Relaxed structures: amorphous Si46Y27Al16.5Ta10.5 oxide

A learned potential made each cell by melting and quenching, and set its density. DFT then relaxed only the atoms.

A cell of the glass (Al5O53Si13Ta3Y8), relaxed in r2SCAN:
82
Lattice="10.4167 0 0 0 10.4167 0 0 0 10.4167" pbc="T T T"
Si 3.971 5.394 0.104
Y 1.227 7.245 0.349
Y 2.585 0.729 0.373
Si 0.952 4.205 0.584
O 2.206 5.251 0.612
Y 9.561 0.823 0.804
O 7.131 0.603 0.926
O 6.329 8.412 0.899
O 4.552 1.331 0.997
Si 6.021 1.94 1.003
O 4.461 5.114 1.633
O 2.001 9.249 1.567
Si 7.071 9.549 1.717
O 1.038 1.344 1.93
O 10.111 7.02 1.928
O 8.706 9.18 1.859
O 0.422 4.07 2.141
O 8.388 4.589 2.299
O 6.46 2.549 2.527
O 2.779 7.142 2.6
O 9.106 1.827 2.771
Al 9.914 5.552 2.913
Al 4.063 5.994 3.049
Si 2.056 8.534 3.033
Si 9.415 8.184 3.152
O 6.485 9.811 3.22
Ta 7.957 3.209 3.448
Ta 0.652 2.256 3.532
O 0.535 8.562 3.615
O 8.615 6.783 3.764
O 5.563 6.463 3.919
O 2.059 3.441 4.1
O 8.748 9.187 4.35
O 0.484 5.54 4.427
O 2.842 9.02 4.415
O 1.226 0.965 4.704
O 9.639 3.159 4.656
O 3.26 5.699 4.663
Si 7.233 9.557 4.658
O 7.534 4.463 4.937
Si 1.905 4.846 4.909
Ta 7.055 6.345 5.207
O 6.473 8.306 5.401
Y 4.266 7.611 5.632
Al 2.142 10.203 5.612
O 7.15 0.388 5.695
O 3.732 0.145 6.299
Y 9.715 4.643 6.338
O 1.59 4.587 6.478
O 5.827 5.919 6.57
O 8.554 6.62 6.597
O 1.115 9.787 6.959
O 4.371 2.722 7.088
Si 7.259 0.236 7.343
O 3.149 7.305 7.365
Si 4.295 1.122 7.464
O 10.335 3.026 7.759
O 7.869 9.244 7.79
O 5.783 0.623 7.919
O 8.265 1.383 7.87
Al 8.704 7.729 8.037
Y 5.65 4.194 8.129
Y 2.203 3.183 8.17
O 8.007 4.024 8.169
Si 8.945 2.685 8.51
Si 0.911 9.403 8.481
O 3.168 1.19 8.654
O 10.387 8.051 8.676
Si 3.605 7.913 8.761
O 5.138 8.361 8.757
O 3.758 4.369 9.239
O 2.377 8.956 9.214
O 7.874 6.936 9.374
O 0.449 0.083 9.591
Al 6.249 7.488 9.826
O 5.668 5.778 9.935
O 9.04 2.626 10.122
O 3.441 6.948 10.078
O 10.26 5.153 10.238
O 1.494 2.873 10.264
O 6.373 3.082 10.329
Y 8.014 4.828 10.39

A cell of the glass (Al5O53Si13Ta3Y8), relaxed in r2SCAN:
82
Lattice="10.4167 0 0 0 10.4167 0 0 0 10.4167" pbc="T T T"
O 2.59 6.564 0.104
Si 4.121 6.255 0.624
O 2.722 9.592 0.648
Y 0.543 5.578 0.727
O 5.143 2.149 0.85
O 4.304 4.657 0.858
O 6.794 10.372 0.93
Y 8.501 8.803 1.105
O 9.031 6.548 1.332
O 1.144 1.088 1.37
Ta 6.026 3.69 1.594
O 0.306 8.858 1.632
Si 1.528 9.964 1.687
Y 9.718 2.096 1.763
O 4.512 6.956 2.024
O 7.39 2.309 2.074
Si 7.15 0.697 2.335
O 0.164 4.036 2.368
O 7.25 4.947 2.455
O 8.682 0.204 2.594
O 6.979 7.501 2.629
Si 8.15 6.268 2.677
O 1.38 6.181 2.832
O 5.121 3.424 3.258
Si 5.478 7.236 3.315
O 1.867 9.892 3.311
O 2.638 3.943 3.396
Si 1.198 4.694 3.44
O 6.163 0.492 3.616
Y 0.382 7.911 3.803
O 9.073 6.617 3.922
O 4.986 8.628 3.992
Si 3.847 3.226 4.191
Al 1.896 0.784 4.468
O 3.396 1.709 4.533
O 5.512 6.126 4.474
O 0.596 1.986 4.555
Si 5.864 9.765 4.718
O 0.692 4.593 4.975
O 7.24 9.172 5.34
O 9.979 9.618 5.271
O 7.2 3.958 5.506
Si 0.578 3.146 5.702
O 4.309 3.782 5.662
Al 5.725 4.873 5.662
O 1.455 7.798 5.744
O 7.967 1.362 5.934
O 2.06 0.11 6.123
O 5.081 10.287 6.103
Si 8.003 2.927 6.403
Ta 8.537 10.053 6.501
O 9.611 3.195 6.592
Ta 0.906 9.176 6.761
O 1.645 2.882 6.875
Y 3.567 1.801 7.01
O 9.49 8.13 7.215
O 5.774 5.394 7.503
O 5.479 7.976 7.48
O 9.981 0.259 7.629
Si 5.515 9.583 7.569
O 7.461 3.072 7.928
O 3.312 6.427 7.873
O 6.987 10.183 7.942
Si 4.87 6.63 8.151
O 8.355 5.851 8.412
O 1.899 8.78 8.475
Al 7.103 4.683 8.622
Si 9.236 7.194 8.555
O 4.409 10.122 8.604
Y 0.22 2.234 8.74
O 4.653 2.55 8.657
Al 2.039 7.034 8.875
O 2.222 1.195 8.988
O 0.335 6.632 9.038
Al 2.829 10.023 9.398
O 8.612 8.258 9.558
Y 6.697 1.627 9.657
O 5.108 6.684 9.781
O 8.989 1.876 10.134
O 1.193 3.73 10.08
O 6.776 4.047 10.225
Y 3.255 2.771 10.297

A cell of the glass (Al4O50Si13Ta3Y7), relaxed in r2SCAN:
77
Lattice="10.2125 0 0 0 10.2125 0 0 0 10.2125" pbc="T T T"
Ta 3.16 7.639 0.041
Y 0.246 10.104 0.162
O 6.45 8.121 0.258
O 2.711 3.544 0.679
O 1.629 8.407 0.678
O 6.989 0.771 0.891
Si 7.773 2.141 1.069
O 4.361 6.947 1.337
O 0.057 6.543 1.473
O 9.346 1.85 1.586
Si 5.918 7.436 1.629
O 9.691 9.126 1.993
O 7.263 3.239 2.15
Si 2.779 3.166 2.263
O 6.824 6.255 2.267
Y 8.635 5.128 2.351
Si 0.212 7.855 2.556
O 1.446 2.295 2.66
O 4.06 2.363 2.723
O 5.821 8.385 2.937
Si 10.101 2.178 3.014
O 2.706 4.597 3.08
O 1.571 7.925 3.366
O 9.597 3.597 3.699
O 9.478 6.993 3.692
Y 5.824 2.576 3.875
O 6.311 0.49 4.079
O 9.797 0.994 4.067
Si 5.37 9.419 4.12
O 5.198 4.663 4.186
O 3.773 9.497 4.173
Si 3.625 5.014 4.349
Al 2.793 8.109 4.525
O 3.763 6.63 4.562
Y 6.17 6.588 4.717
O 8.191 5.518 5.078
Si 9.501 6.59 5.292
O 7.651 2.707 5.519
O 5.895 8.67 5.484
Si 10.058 0.896 5.667
O 3.039 4.348 5.717
Ta 9.06 3.791 5.818
O 0.352 5.475 5.849
O 1.329 0.234 5.878
O 4.985 1.899 5.97
O 0.21 2.462 6.112
O 2.216 7.977 6.239
O 9.32 7.791 6.277
Y 6.668 0.477 6.416
O 8.882 0.219 6.498
Y 3.054 2.223 6.612
O 5.868 5.905 6.779
Si 1.855 9.37 7.014
Y 2.222 5.725 7.265
O 3.204 10.142 7.467
O 8.765 4.182 7.664
O 7.235 8.065 7.866
Al 9.135 8.533 7.925
O 0.746 9.146 8.143
O 2.175 3.749 8.214
Ta 6.095 6.733 8.35
O 5.949 0.168 8.536
O 4.12 6.913 8.617
Al 4.247 0.332 8.836
O 3.794 2.015 8.923
O 9.496 7.161 9.055
Si 8.281 4.307 9.194
O 8.648 9.731 9.227
O 7.033 5.356 9.302
Si 2.426 2.75 9.499
O 1.708 6.227 9.507
O 1.313 1.626 9.674
O 7.892 2.876 9.813
Al 7.014 9.752 9.835
Si 0.154 6.313 10.045
O 3.889 9.307 9.997
O 9.5 4.851 10.183

A cell of the glass (Al5O53Si13Ta3Y8), relaxed in r2SCAN:
82
Lattice="10.4167 0 0 0 10.4167 0 0 0 10.4167" pbc="T T T"
O 9.476 0.059 0.093
Si 4.534 1.665 0.176
O 5.982 4.542 0.212
Si 0.251 4.602 0.716
O 3.335 0.585 0.79
O 2.821 8.481 0.776
O 1.269 3.359 0.998
O 7.38 7.054 1.006
O 9.108 4.282 1.082
Ta 7.438 5.208 1.162
O 5.198 2.155 1.542
Si 3.742 9.554 1.506
O 5.269 9.156 1.601
Si 9.454 9.889 1.626
O 10.257 8.499 1.742
O 0.733 5.677 1.89
Al 6.828 8.446 1.899
O 7.961 9.725 2.143
O 10.339 0.692 2.297
Al 0.289 7.19 2.766
O 7.071 4.872 2.895
Y 2.242 4.118 3.017
O 3.607 6.169 2.995
Si 4.798 2.11 3.126
O 3.21 9.383 3.128
O 3.208 1.556 3.326
O 4.406 3.647 3.46
O 6.758 7.744 3.573
O 0.208 2.885 3.748
Si 3.146 7.51 3.742
Si 10.413 1.284 3.837
O 9.356 6.723 3.846
O 5.719 1.076 3.885
O 1.567 7.552 3.9
Si 2.836 0.269 4.266
Y 5.501 5.289 4.413
O 1.26 0.452 4.519
Si 8.02 7.328 4.577
O 9.09 0.918 4.66
O 4.229 7.767 4.908
Y 5.968 9.594 4.926
Y 9.532 4.466 5.036
O 1.421 4.62 5.058
O 6.316 3.592 5.531
O 7.557 6.059 5.505
O 3.746 10.402 5.545
O 8.03 8.584 5.591
O 3.86 5.227 5.933
Al 8.605 1.177 6.29
Si 2.342 4.932 6.346
O 6.805 1.122 6.564
O 9.003 2.902 6.578
Si 6.178 2.643 6.766
O 5.656 8.726 6.961
O 1.88 6.307 7.074
Y 4.029 7.195 7.113
O 9.958 5.146 7.151
O 4.607 2.384 7.281
O 9.457 0.205 7.452
O 2.354 3.784 7.535
Y 7.449 7.37 7.56
Y 4.525 0.003 7.805
O 5.626 6.083 8.043
O 6.92 3.33 8.108
O 9.812 7.666 8.097
Si 3.274 2.664 8.231
Ta 9.084 3.88 8.31
Al 0.557 6.304 8.309
O 2.501 1.273 8.414
O 3.392 8.727 8.604
Ta 9.486 9.415 8.823
Al 6.293 4.788 8.942
O 7.738 8.947 9.029
O 7.983 5.334 9.118
O 9.899 2.512 9.2
O 0.131 4.988 9.537
O 1.64 6.961 9.533
O 1.064 9.557 9.478
O 5.387 0.829 9.57
Si 2.208 8.416 9.679
O 3.797 2.938 9.783
Y 1.024 1.36 10.237

A cell of the glass (Al5O53Si13Ta3Y8), relaxed in r2SCAN:
82
Lattice="10.4167 0 0 0 10.4167 0 0 0 10.4167" pbc="T T T"
O 8.452 0.366 0.146
O 5.762 0.696 0.062
O 3.319 0.192 0.289
Ta 9.297 6.644 0.339
Si 7.015 10.039 0.27
O 6.783 3.68 0.435
Al 1.584 10.359 0.637
Y 0.798 4.068 1.008
Si 3.8 5.965 1.068
O 1.069 1.536 1.269
O 8.644 8.082 1.444
O 2.793 4.754 1.557
O 5.265 5.519 1.641
O 10.397 5.92 1.649
Si 6.1 4.144 1.86
O 3.381 7.298 1.884
O 1.5 9.158 1.883
O 6.676 9.745 1.887
Y 4.751 0.801 2.288
O 5.05 3.02 2.422
Si 7.684 8.657 2.607
Si 2.586 8.371 2.796
Si 1.241 1.75 2.876
O 7.286 4.434 2.912
O 1.008 3.338 3.066
O 2.8 1.54 3.327
O 3.695 9.482 3.285
O 7.09 7.474 3.5
O 8.62 9.488 3.647
O 0.233 0.859 3.746
Y 3.161 3.894 3.778
O 1.932 7.679 4.146
O 5.464 1.021 4.448
Al 7.892 4.035 4.459
O 7.911 2.251 4.625
O 3.94 5.756 4.737
O 9.339 4.977 4.831
Y 9.173 7.382 4.773
Ta 9.379 0.276 5.046
Y 3.454 0.169 5.232
Y 5.744 6.934 5.218
O 1.569 4.915 5.293
Si 6.693 1.44 5.389
Al 2.452 6.489 5.368
O 6.76 4.646 5.718
O 10.173 9.191 5.707
O 3.338 2.566 5.824
O 4.889 8.952 5.834
O 7.55 0.157 5.935
Si 0.101 5.032 5.983
O 7.663 7.49 6.177
O 10.14 1.488 6.286
O 0.079 6.598 6.426
O 6.21 2.297 6.695
O 2.459 9.608 6.942
Si 6.361 3.881 7.099
O 10.183 3.944 7.135
O 2.749 7.062 7.066
Al 3.898 8.532 7.265
Si 0.024 2.405 7.572
Ta 3.226 3.042 7.626
O 4.898 4.385 7.601
O 5.139 7.157 7.597
Y 6.874 8.859 7.617
Y 0.644 8.469 7.683
O 1.557 2.206 8.019
O 9.026 9.657 8.144
O 2.56 4.669 8.161
Al 3.909 5.94 8.194
O 7.428 4.026 8.297
O 4.674 9.742 8.438
O 9.545 1.834 8.792
O 4.143 1.916 8.857
Si 9.486 0.266 9.293
Si 4.41 0.469 9.525
O 10.381 7.276 9.458
O 0.571 10.131 9.65
Si 7.752 4.487 9.821
O 6.886 8.803 9.754
O 3.812 6.232 9.915
O 7.573 6.093 10.018
O 9.346 4.446 10.211

A cell of the glass (Al4O50Si13Ta3Y7), relaxed in r2SCAN:
77
Lattice="10.2125 0 0 0 10.2125 0 0 0 10.2125" pbc="T T T"
O 8.166 4.232 0.23
O 2.587 1.418 0.559
O 1.747 8.182 0.893
O 10.096 5.53 1.027
Si 5.062 3.868 1.056
O 5.965 2.54 1.323
O 3.516 3.685 1.504
O 8.208 0.717 1.551
Si 8.731 4.894 1.667
O 5.49 5.295 1.74
Y 10.047 7.641 1.717
Y 5.618 0.207 1.835
Si 2.668 2.37 1.873
O 6.426 8.418 1.983
O 7.965 6.273 2.082
O 1.248 2.69 2.442
Ta 6.098 6.775 2.747
O 8.82 3.796 2.782
O 3.67 1.483 2.872
Si 8.59 0.419 3.092
O 9.289 9.167 3.306
Al 10.152 2.977 3.531
O 4.488 7.542 3.552
O 7.011 0.462 3.688
O 9.499 1.424 3.961
O 0.088 6.739 3.978
O 2.572 6.02 4.11
O 5.043 3.218 4.333
Si 4.034 1.982 4.439
O 6.598 5.895 4.406
O 0.636 4.133 4.729
Si 1.092 5.71 4.701
Si 3.362 7.355 4.704
O 4.79 0.579 4.95
Al 6.315 4.23 4.965
Si 6.346 0.038 5.147
O 2.355 8.6 5.086
O 2.677 2.065 5.299
Y 10.158 8.546 5.341
O 6.382 8.69 5.266
O 7.723 3.346 5.473
O 7.188 0.859 6.247
O 4.028 6.923 6.157
O 1.297 6.034 6.313
O 5.739 4.79 6.551
Y 6.503 6.993 6.561
Y 3.031 0.203 6.697
Si 7.77 2.315 6.683
Y 1.38 3.494 6.845
O 8.646 7.986 6.765
O 0.544 10.087 6.916
O 4.557 2.055 7.184
O 9.351 2.065 7.17
Al 2.804 6.27 7.285
O 3.229 4.562 7.547
O 4.667 9.504 7.677
Ta 4.973 3.649 7.823
Si 9.805 0.666 7.943
O 6.991 2.801 8.035
O 7.842 5.765 8.038
O 2.183 1.883 8.095
O 0.236 4.555 8.382
Al 8.33 8.396 8.446
O 8.503 10.153 8.551
O 2.607 7.185 8.715
O 6.58 8.149 8.687
O 2.248 9.743 9.025
Si 5.401 9.231 9.059
Ta 9.166 5.515 9.23
Si 1.828 1.052 9.416
O 0.201 1.161 9.425
O 9.307 7.469 9.615
O 5.099 4.079 9.664
Si 2.691 8.343 9.825
O 6.011 0.297 9.894
Y 7.604 1.918 10.058
O 4.291 8.653 10.186
